Relaxed structures: TiAl(101) on ThO2(110) (fluorite structure)

The metal film is strained to fit the substrate, and the learned potential PET-MAD placed it. DFT then relaxed the substrate's upper half and the film's two nearest planes, with the rest of the film rigid.

The interface (32 Al, 50 O, 25 Th and 32 Ti atoms), relaxed in r2SCAN+rVV10:
139
Lattice="0 5.5869 0 -19.7526 0 0 0 0 28.6584" pbc="T T F"
O -17.777 1.315 5.5
O -13.827 1.315 5.5
O -9.876 1.315 5.5
O -5.926 1.315 5.5
O -1.975 1.315 5.5
O -17.777 4.272 5.5
O -13.827 4.272 5.5
O -9.876 4.272 5.5
O -5.926 4.272 5.5
O -1.975 4.272 5.5
Th -15.801 0.001 5.588
Th -11.851 0.001 5.588
Th -7.9 0.001 5.588
Th -3.95 0.001 5.588
Th 0.001 0.001 5.588
Th -17.777 2.794 7.338
Th -13.826 2.794 7.338
Th -9.876 2.794 7.338
Th -5.925 2.794 7.338
Th -1.975 2.794 7.338
O -15.802 1.381 7.403
O -11.851 1.381 7.403
O -7.901 1.381 7.403
O -3.95 1.381 7.403
O 0 1.381 7.403
O -15.802 4.206 7.403
O -11.851 4.206 7.403
O -7.901 4.206 7.403
O -3.95 4.206 7.403
O 0 4.206 7.403
Th -15.802 0 9.384
Th -11.852 0 9.384
Th -7.901 0 9.384
Th -3.95 0 9.384
Th 0 0 9.384
O -17.777 1.397 9.385
O -13.827 1.397 9.385
O -9.876 1.397 9.385
O -5.926 1.397 9.385
O -1.975 1.397 9.385
O -17.777 4.19 9.384
O -13.827 4.19 9.384
O -9.876 4.19 9.384
O -5.926 4.19 9.384
O -1.975 4.19 9.384
O -15.871 1.381 11.348
O -11.867 1.364 11.297
O -7.829 1.375 11.306
O -7.963 4.131 11.291
O -15.794 4.151 11.286
O -19.732 1.435 11.449
O -3.991 1.448 11.433
Th -9.905 2.725 11.352
Th -13.797 2.764 11.357
Th -5.981 2.849 11.371
Th -1.976 2.82 11.385
Th -17.73 2.861 11.395
O -11.785 4.168 11.363
O -0.136 4.24 11.445
O -3.781 4.252 11.429
O -5.925 4.572 12.932
O -9.911 1.113 13.033
O -13.782 1.275 13.147
O -13.814 4.219 13.144
O -17.757 4.541 13.056
Th -8.007 5.534 13.177
Th -15.637 5.553 13.196
Th -19.634 0.088 13.336
Th -4.066 0.104 13.318
Th -11.897 5.526 13.26
O -9.803 3.976 13.466
O -17.537 1.706 13.607
O -6.327 1.745 13.614
O -2.03 1.764 13.564
O -2.008 4.684 13.889
Al -9.655 3.631 15.321
Ti -17.183 2.079 15.425
Ti -6.76 2.118 15.421
Ti -2.102 2.09 15.468
Ti -2.114 4.84 15.869
Al -9.515 0.815 16.057
Al -14.521 3.584 16.089
Al -14.495 0.811 16.203
Al -19.405 3.539 16.224
Al -4.529 3.577 16.194
Al -19.427 0.747 16.346
Al -4.488 0.762 16.33
Ti -11.995 2.209 16.285
Ti -17.019 4.943 16.286
Ti -7.083 4.983 16.294
Ti -11.96 4.979 16.46
Al -16.078 0.805 18.449
Al -1.276 0.785 18.416
Ti -8.64 2.215 18.358
Al -16.07 3.559 18.444
Al -6.185 3.561 18.428
Al -1.249 3.557 18.383
Al -11.113 0.838 18.535
Al -6.189 0.818 18.452
Ti -18.492 2.18 18.498
Ti -13.572 2.194 18.522
Ti -3.69 2.199 18.528
Al -11.116 3.563 18.544
Ti -13.658 4.984 18.514
Ti -8.671 5.003 18.509
Ti -3.724 4.968 18.537
Ti -18.541 4.964 18.575
Al -17.687 0.795 20.792
Al -12.749 0.795 20.792
Al -7.811 0.795 20.792
Al -2.872 0.795 20.792
Ti -15.218 2.191 20.792
Ti -10.28 2.191 20.792
Ti -5.342 2.191 20.792
Ti -0.403 2.191 20.792
Al -17.687 3.588 20.792
Al -12.749 3.588 20.792
Al -7.811 3.588 20.792
Al -2.872 3.588 20.792
Ti -15.218 4.985 20.792
Ti -10.28 4.985 20.792
Ti -5.342 4.985 20.792
Ti -0.403 4.985 20.792
Al -19.285 0.795 23.1
Al -14.347 0.795 23.1
Al -9.409 0.795 23.1
Al -4.471 0.795 23.1
Ti -16.816 2.191 23.1
Ti -11.878 2.191 23.1
Ti -6.94 2.191 23.1
Ti -2.002 2.191 23.1
Al -19.285 3.588 23.1
Al -14.347 3.588 23.1
Al -9.409 3.588 23.1
Al -4.471 3.588 23.1
Ti -16.816 4.985 23.1
Ti -11.878 4.985 23.1
Ti -6.94 4.985 23.1
Ti -2.002 4.985 23.1

The substrate's slab alone (50 O and 25 Th atoms), relaxed in r2SCAN+rVV10:
75
Lattice="0 5.5869 0 -19.7526 0 0 0 0 28.6584" pbc="T T F"
O -17.777 1.315 5.5
O -13.827 1.315 5.5
O -9.876 1.315 5.5
O -5.926 1.315 5.5
O -1.975 1.315 5.5
O -17.777 4.272 5.5
O -13.827 4.272 5.5
O -9.876 4.272 5.5
O -5.926 4.272 5.5
O -1.975 4.272 5.5
Th -15.801 0.001 5.588
Th -11.851 0.001 5.588
Th -7.9 0.001 5.588
Th -3.95 0.001 5.588
Th 0.001 0.001 5.588
Th -17.777 2.794 7.338
Th -13.826 2.794 7.338
Th -9.876 2.794 7.338
Th -5.925 2.794 7.338
Th -1.975 2.794 7.338
O -15.802 1.381 7.403
O -11.851 1.381 7.403
O -7.901 1.381 7.403
O -3.95 1.381 7.403
O 0 1.381 7.403
O -15.802 4.206 7.403
O -11.851 4.206 7.403
O -7.901 4.206 7.403
O -3.95 4.206 7.403
O 0 4.206 7.403
Th -15.802 0 9.384
Th -11.852 0 9.384
Th -7.901 0 9.384
Th -3.95 0 9.384
Th 0 0 9.384
O -17.777 1.397 9.385
O -13.827 1.397 9.385
O -9.876 1.397 9.385
O -5.926 1.397 9.385
O -1.975 1.397 9.385
O -17.777 4.19 9.384
O -13.827 4.19 9.384
O -9.876 4.19 9.384
O -5.926 4.19 9.384
O -1.975 4.19 9.384
O -15.802 1.381 11.366
O -11.851 1.381 11.366
O -7.901 1.381 11.366
O -3.95 1.381 11.366
O 0 1.381 11.366
Th -17.777 2.794 11.431
Th -13.826 2.794 11.431
Th -9.876 2.794 11.431
Th -5.925 2.794 11.431
Th -1.974 2.794 11.431
O -15.802 4.206 11.367
O -11.851 4.206 11.367
O -7.901 4.206 11.367
O -3.95 4.206 11.367
O 0 4.206 11.367
Th -15.801 0.001 13.182
Th -11.851 0.001 13.182
Th -7.9 0.001 13.182
Th -3.949 0.001 13.182
Th 0.001 0.001 13.182
O -17.777 1.317 13.27
O -13.827 1.317 13.27
O -9.876 1.317 13.27
O -5.926 1.317 13.27
O -1.975 1.317 13.27
O -17.777 4.273 13.27
O -13.827 4.273 13.27
O -9.876 4.273 13.27
O -5.926 4.273 13.27
O -1.975 4.273 13.27

The strained film alone (32 Al and 32 Ti atoms), relaxed in r2SCAN+rVV10:
64
Lattice="0 5.5869 0 -19.7526 0 0 0 0 28.6584" pbc="T T F"
Al -19.426 1.036 15.46
Al -14.488 1.036 15.46
Al -9.55 1.036 15.46
Al -4.612 1.036 15.46
Al -19.426 3.83 15.46
Al -14.488 3.83 15.46
Al -9.55 3.83 15.46
Al -4.612 3.83 15.46
Ti -16.944 2.433 15.585
Ti -12.006 2.433 15.585
Ti -7.068 2.433 15.585
Ti -2.129 2.433 15.585
Ti -16.944 5.227 15.585
Ti -12.006 5.227 15.585
Ti -7.068 5.227 15.585
Ti -2.129 5.227 15.585
Al -16.037 1.037 17.821
Al -11.099 1.037 17.821
Al -6.161 1.037 17.821
Al -1.223 1.037 17.821
Ti -18.507 2.433 17.843
Ti -13.569 2.433 17.843
Ti -8.63 2.433 17.843
Ti -3.692 2.433 17.843
Al -16.037 3.83 17.821
Al -11.099 3.83 17.821
Al -6.161 3.83 17.821
Al -1.223 3.83 17.821
Ti -18.507 5.227 17.843
Ti -13.569 5.227 17.843
Ti -8.63 5.227 17.843
Ti -3.692 5.227 17.843
Al -17.642 1.037 20.139
Al -12.704 1.037 20.139
Al -7.766 1.037 20.139
Al -2.828 1.037 20.139
Ti -15.174 2.433 20.139
Ti -10.235 2.433 20.139
Ti -5.297 2.433 20.139
Ti -0.359 2.433 20.139
Al -17.642 3.83 20.139
Al -12.704 3.83 20.139
Al -7.766 3.83 20.139
Al -2.828 3.83 20.139
Ti -15.174 5.227 20.139
Ti -10.235 5.227 20.139
Ti -5.297 5.227 20.139
Ti -0.359 5.227 20.139
Al -19.241 1.037 22.446
Al -14.302 1.037 22.446
Al -9.364 1.037 22.446
Al -4.426 1.037 22.446
Ti -16.771 2.433 22.446
Ti -11.833 2.433 22.446
Ti -6.895 2.433 22.446
Ti -1.957 2.433 22.446
Al -19.241 3.83 22.446
Al -14.302 3.83 22.446
Al -9.364 3.83 22.446
Al -4.426 3.83 22.446
Ti -16.771 5.227 22.446
Ti -11.833 5.227 22.446
Ti -6.895 5.227 22.446
Ti -1.957 5.227 22.446
